Relaxed structures: Im-3m Nb(111) on P-3m1 SrZn2P2(0001)

3 cells of Nb(111) on 4 of SrZn2P2(0001), with [11-2] along [11-20]; the film is strained by +0.8% and +0.8% in the plane and −1.2% along its normal. The learned potential PET-MAD placed the film on the substrate, for up to three pairs of terminations. DFT then relaxed up to 6 Å on each side of the interface, with the rest of the substrate held and the rest of the film rigid, and the same atoms of each slab alone.

The interface (Nb39P32Sr16Zn32), relaxed in r2SCAN+rVV10:
119
Lattice="8.1361 0 0 -4.0681 7.0461 0 0 0 51.84" pbc="T T F"
Zn 2.032 1.176 6.694
Zn 6.1 1.176 6.694
Zn -0.002 4.699 6.694
Zn 4.066 4.699 6.694
P -0.003 2.349 7.041
P 4.065 2.349 7.041
P -2.037 5.872 7.041
P 2.031 5.872 7.041
Sr 4.066 0.001 9.107
Sr 8.134 0.001 9.107
Sr 2.032 3.524 9.107
Sr 6.1 3.524 9.107
P 2.033 1.174 11.043
P 6.101 1.174 11.043
P -0.001 4.697 11.043
P 4.067 4.697 11.043
Zn 0 2.349 11.706
Zn 4.068 2.349 11.706
Zn -2.034 5.872 11.706
Zn 2.034 5.872 11.706
Zn 2.034 1.174 13.549
Zn 6.102 1.174 13.549
Zn 0 4.697 13.549
Zn 4.068 4.697 13.549
P 0 2.349 14.216
P 4.068 2.349 14.216
P -2.034 5.872 14.216
P 2.034 5.872 14.216
Sr 0 0 16.167
Sr 4.068 0 16.167
Sr -2.034 3.523 16.167
Sr 2.034 3.523 16.167
P 2.034 1.174 18.118
P 6.102 1.174 18.118
P 0 4.697 18.118
P 4.068 4.697 18.118
Zn 0 2.349 18.785
Zn 4.068 2.349 18.785
Zn -2.034 5.872 18.785
Zn 2.034 5.872 18.785
Zn 2.034 1.174 20.628
Zn 6.102 1.174 20.628
Zn 0 4.697 20.628
Zn 4.068 4.697 20.628
P 0 2.349 21.295
P 4.068 2.349 21.295
P -2.034 5.872 21.295
P 2.034 5.872 21.295
Sr 0 0 23.246
Sr 4.068 0 23.246
Sr -2.034 3.523 23.246
Sr 2.034 3.523 23.246
P 2.034 1.174 25.197
P 6.102 1.174 25.197
P 0 4.697 25.197
P 4.068 4.697 25.197
Zn 0 2.349 25.864
Zn 4.068 2.349 25.864
Zn -2.034 5.872 25.864
Zn 2.034 5.872 25.864
Zn 2.034 1.174 27.707
Zn 6.102 1.174 27.707
Zn 0 4.697 27.707
Zn 4.068 4.697 27.707
P 0.01 2.339 28.375
P 4.061 2.347 28.362
P -2.03 5.892 28.373
P 2.043 5.861 28.386
Sr 6.085 3.536 30.172
Sr 4.125 0.049 30.329
Sr 8.11 0 30.396
Sr 2.059 3.474 30.386
P -0.033 4.709 32.13
P 2.124 1.058 32.356
P 6.234 1.346 32.456
P 3.821 4.709 32.561
Zn -2.1 5.862 32.753
Zn 5.855 3.591 33.193
Zn 0.806 2.543 33.434
Zn 1.044 6.703 33.475
Nb 3.822 2.205 34.017
Nb 3.869 6.964 34.089
Nb -0.213 4.677 34.599
Nb 2.563 4.6 34.996
Nb 2.531 0.065 35.095
Nb 6.625 2.12 35.149
Nb 5.23 4.567 35.906
Nb 1.199 2.273 36.071
Nb 1.218 6.947 36.126
Nb 3.893 2.265 36.95
Nb 3.93 6.909 36.94
Nb -0.159 4.587 37.152
Nb 2.596 4.577 37.922
Nb 6.6 2.207 37.993
Nb -1.541 6.964 37.974
Nb 1.195 2.21 38.94
Nb 5.225 4.571 38.875
Nb 1.198 6.944 38.933
Nb 3.896 2.243 39.821
Nb -0.172 4.591 39.821
Nb 3.896 6.94 39.821
Nb 6.606 2.243 40.758
Nb 2.538 4.592 40.758
Nb -1.53 6.94 40.758
Nb 1.18 2.243 41.704
Nb 5.248 4.592 41.704
Nb 1.18 6.94 41.704
Nb 3.894 2.244 42.608
Nb -0.174 4.593 42.608
Nb 3.894 6.942 42.608
Nb 6.607 2.245 43.661
Nb 2.539 4.594 43.661
Nb -1.529 6.943 43.661
Nb 1.181 2.244 44.456
Nb 5.249 4.593 44.456
Nb 1.181 6.941 44.456
Nb 3.891 2.248 45.14
Nb -0.177 4.596 45.14
Nb 3.891 6.945 45.14

The strained slab of Im-3m Nb(111) alone (Nb39), relaxed in r2SCAN+rVV10:
39
Lattice="8.1361 0 0 -4.0681 7.0461 0 0 0 24" pbc="T T F"
Nb 3.891 2.248 6.727
Nb -0.174 4.598 6.726
Nb 3.891 6.949 6.727
Nb 6.607 2.25 7.397
Nb 2.539 4.598 7.397
Nb -1.529 6.947 7.398
Nb 1.18 2.244 8.184
Nb 5.248 4.593 8.184
Nb 1.18 6.941 8.184
Nb 3.885 2.232 9.243
Nb -0.183 4.58 9.244
Nb 3.885 6.929 9.244
Nb 6.601 2.238 10.142
Nb 2.533 4.587 10.142
Nb -1.535 6.936 10.142
Nb 1.178 2.24 11.072
Nb 5.247 4.588 11.072
Nb 1.178 6.936 11.072
Nb 3.9 2.257 11.997
Nb -0.168 4.606 11.997
Nb 3.9 6.954 11.997
Nb 6.61 2.257 12.934
Nb 2.542 4.606 12.934
Nb -1.526 6.955 12.934
Nb 1.184 2.257 13.88
Nb 5.252 4.606 13.88
Nb 1.184 6.955 13.88
Nb 3.898 2.259 14.784
Nb -0.171 4.607 14.784
Nb 3.898 6.956 14.784
Nb 6.611 2.26 15.837
Nb 2.543 4.608 15.837
Nb -1.525 6.957 15.837
Nb 1.185 2.258 16.631
Nb 5.253 4.607 16.631
Nb 1.185 6.956 16.631
Nb 3.895 2.262 17.316
Nb -0.173 4.61 17.316
Nb 3.895 6.959 17.316
